Relaxed structures: P63/mmc La(0001) on I-42d AgAlTe2(101)

11 cells of La(0001) on 3 of AgAlTe2(101), with [1-100] along [010]; the film is strained by −1.1% and −2.4% in the plane and +2.4% along its normal. The learned potential PET-MAD placed the film on the substrate, for up to three pairs of terminations. DFT then relaxed up to 6 Å on each side of the interface, with the rest of the substrate held and the rest of the film rigid, and the same atoms of each slab alone.

The interface (Ag24Al24La44Te48), relaxed in r2SCAN+rVV10:
140
Lattice="6.3378 0 0 -3.1689 20.3958 0 0 0 46.08" pbc="T T F"
Te 1.656 1.178 7.116
Te 4.825 7.977 7.116
Te 1.656 14.775 7.116
Te 1.634 5.383 8.075
Te -1.535 12.182 8.075
Te 1.634 18.98 8.075
Al 2.753 3.091 8.368
Al -0.416 9.889 8.368
Al 2.753 16.688 8.368
Al 0.004 0.51 8.993
Al 3.173 7.308 8.993
Al 0.004 14.107 8.993
Te 4.884 2.64 9.722
Te 1.715 9.439 9.722
Te -1.454 16.238 9.722
Ag 0.147 4.862 10.371
Ag 3.316 11.66 10.371
Ag 0.147 18.459 10.371
Te 4.602 6.777 11.143
Te 1.433 13.576 11.143
Te -1.735 20.374 11.143
Ag 3.149 2.061 11.822
Ag -0.02 8.859 11.822
Ag 3.149 15.658 11.822
Te 1.584 4.203 12.664
Te -1.584 11.002 12.664
Te 1.584 17.8 12.664
Al 3.169 6.212 13.251
Al 0 13.011 13.251
Al 3.169 19.809 13.251
Te 4.882 1.482 13.952
Te 1.713 8.281 13.952
Te -1.456 15.079 13.952
Al 0 3.551 14.653
Al 3.169 10.35 14.653
Al 0 17.148 14.653
Te 4.753 5.56 15.241
Te 1.584 12.359 15.241
Te -1.584 19.157 15.241
Ag 3.169 0.89 16.055
Ag 0 7.689 16.055
Ag 3.169 14.488 16.055
Te 1.456 2.959 16.756
Te 4.625 9.758 16.756
Te 1.456 16.556 16.756
Ag 3.169 5.028 17.457
Ag 0 11.827 17.457
Ag 3.169 18.625 17.457
Te 4.753 0.358 18.271
Te 1.584 7.157 18.271
Te -1.584 13.956 18.271
Al 0 2.368 18.859
Al 3.169 9.166 18.859
Al 0 15.965 18.859
Te 4.882 4.436 19.56
Te 1.713 11.235 19.56
Te -1.456 18.034 19.56
Al 0 6.505 20.261
Al 3.169 13.304 20.261
Al 0 20.102 20.261
Te 1.584 1.716 20.848
Te 4.753 8.514 20.848
Te 1.584 15.313 20.848
Ag 3.169 3.845 21.662
Ag 0 10.643 21.662
Ag 3.169 17.442 21.662
Te 1.456 5.913 22.363
Te -1.713 12.712 22.363
Te 1.456 19.511 22.363
Ag 0 1.184 23.064
Ag 3.169 7.982 23.064
Ag 0 14.781 23.064
Te 4.815 3.343 23.805
Te -1.543 16.927 23.769
Te 1.606 10.114 23.88
Al -0.121 19.022 24.395
Al 0.004 5.367 24.504
Al 3.126 12.176 24.473
Te 4.76 7.334 25.269
Te 1.687 14.226 25.304
Te 1.629 0.621 25.359
Al 3.223 16.317 25.733
Al 3.231 2.696 25.754
Al -0.081 9.451 25.802
Te 1.548 18.272 26.237
Te -1.361 11.721 26.297
Te 1.62 4.642 26.486
Te 4.506 2.295 28.025
Te 1.204 8.695 27.965
Ag 5.349 5.875 28.102
Ag 4.124 8.487 28.102
Ag 0.732 13.826 28.082
Te -1.907 16.41 28.059
Ag -0.548 19.525 28.159
Ag 2.921 19.786 28.191
Ag 2.82 11.904 28.388
La 1.316 2.018 29.002
La 1.24 16.873 29.271
La -0.558 11.078 29.448
La 2.272 5.942 29.481
La -1.736 14.308 30.361
La 4.341 0.21 30.612
La 5.215 4.064 30.625
La -0.629 7.636 30.674
La 2.688 9.735 30.69
La -2.018 18.543 30.724
La 1.687 13.172 31.006
La 2.515 3.791 32.872
La -0.411 16.793 33.088
La 5.993 1.899 33.151
La 2.731 7.47 33.157
La -0.414 9.654 33.191
La 2.69 15.324 33.345
La 2.686 0.296 33.418
La 2.54 18.674 33.418
La -0.321 5.694 33.453
La 2.821 11.292 33.489
La -0.665 13.22 33.475
La 4.769 0.242 36.336
La 1.6 2.096 36.336
La 4.769 3.951 36.336
La 1.6 5.805 36.336
La 4.769 7.659 36.336
La 1.6 9.513 36.336
La -1.569 11.367 36.336
La 1.6 13.222 36.336
La -1.569 15.076 36.336
La 1.6 16.93 36.336
La -1.569 18.784 36.336
La 0.526 0.24 39.156
La 3.695 2.094 39.156
La 0.526 3.948 39.156
La 3.695 5.802 39.156
La 0.526 7.656 39.156
La 3.695 9.511 39.156
La 0.526 11.365 39.156
La 3.695 13.219 39.156
La 0.526 15.073 39.156
La 3.695 16.927 39.156
La 0.526 18.781 39.156

The strained slab of P63/mmc La(0001) alone (La44), relaxed in r2SCAN+rVV10:
44
Lattice="6.3378 0 0 -3.1689 20.3958 0 0 0 22.4" pbc="T T F"
La 5.436 0.236 6.865
La 2.282 2.077 6.875
La 5.44 3.925 6.856
La 2.293 5.782 6.855
La -0.903 7.652 6.879
La 2.266 9.481 6.859
La -0.89 11.352 6.867
La 2.257 13.211 6.883
La -0.915 15.054 6.888
La 2.265 16.899 6.86
La -0.891 18.767 6.876
La 3.352 0.236 9.721
La 0.193 2.075 9.72
La 3.359 3.93 9.712
La 0.177 5.768 9.685
La 3.34 7.643 9.721
La 0.199 9.487 9.722
La 3.351 11.334 9.688
La 0.166 13.198 9.72
La 3.357 15.057 9.715
La 0.19 16.909 9.721
La 3.342 18.756 9.686
La 5.451 0.18 12.786
La 2.282 2.034 12.786
La 5.451 3.889 12.786
La 2.282 5.743 12.786
La -0.887 7.597 12.786
La 2.282 9.451 12.786
La -0.886 11.305 12.786
La 2.282 13.159 12.786
La -0.886 15.014 12.786
La 2.282 16.868 12.786
La -0.886 18.722 12.786
La 1.208 0.178 15.606
La 4.377 2.032 15.606
La 1.208 3.886 15.606
La 4.377 5.74 15.606
La 1.208 7.594 15.606
La 4.377 9.449 15.606
La 1.208 11.303 15.606
La -1.961 13.157 15.606
La 1.208 15.011 15.606
La -1.961 16.865 15.606
La 1.208 18.719 15.606
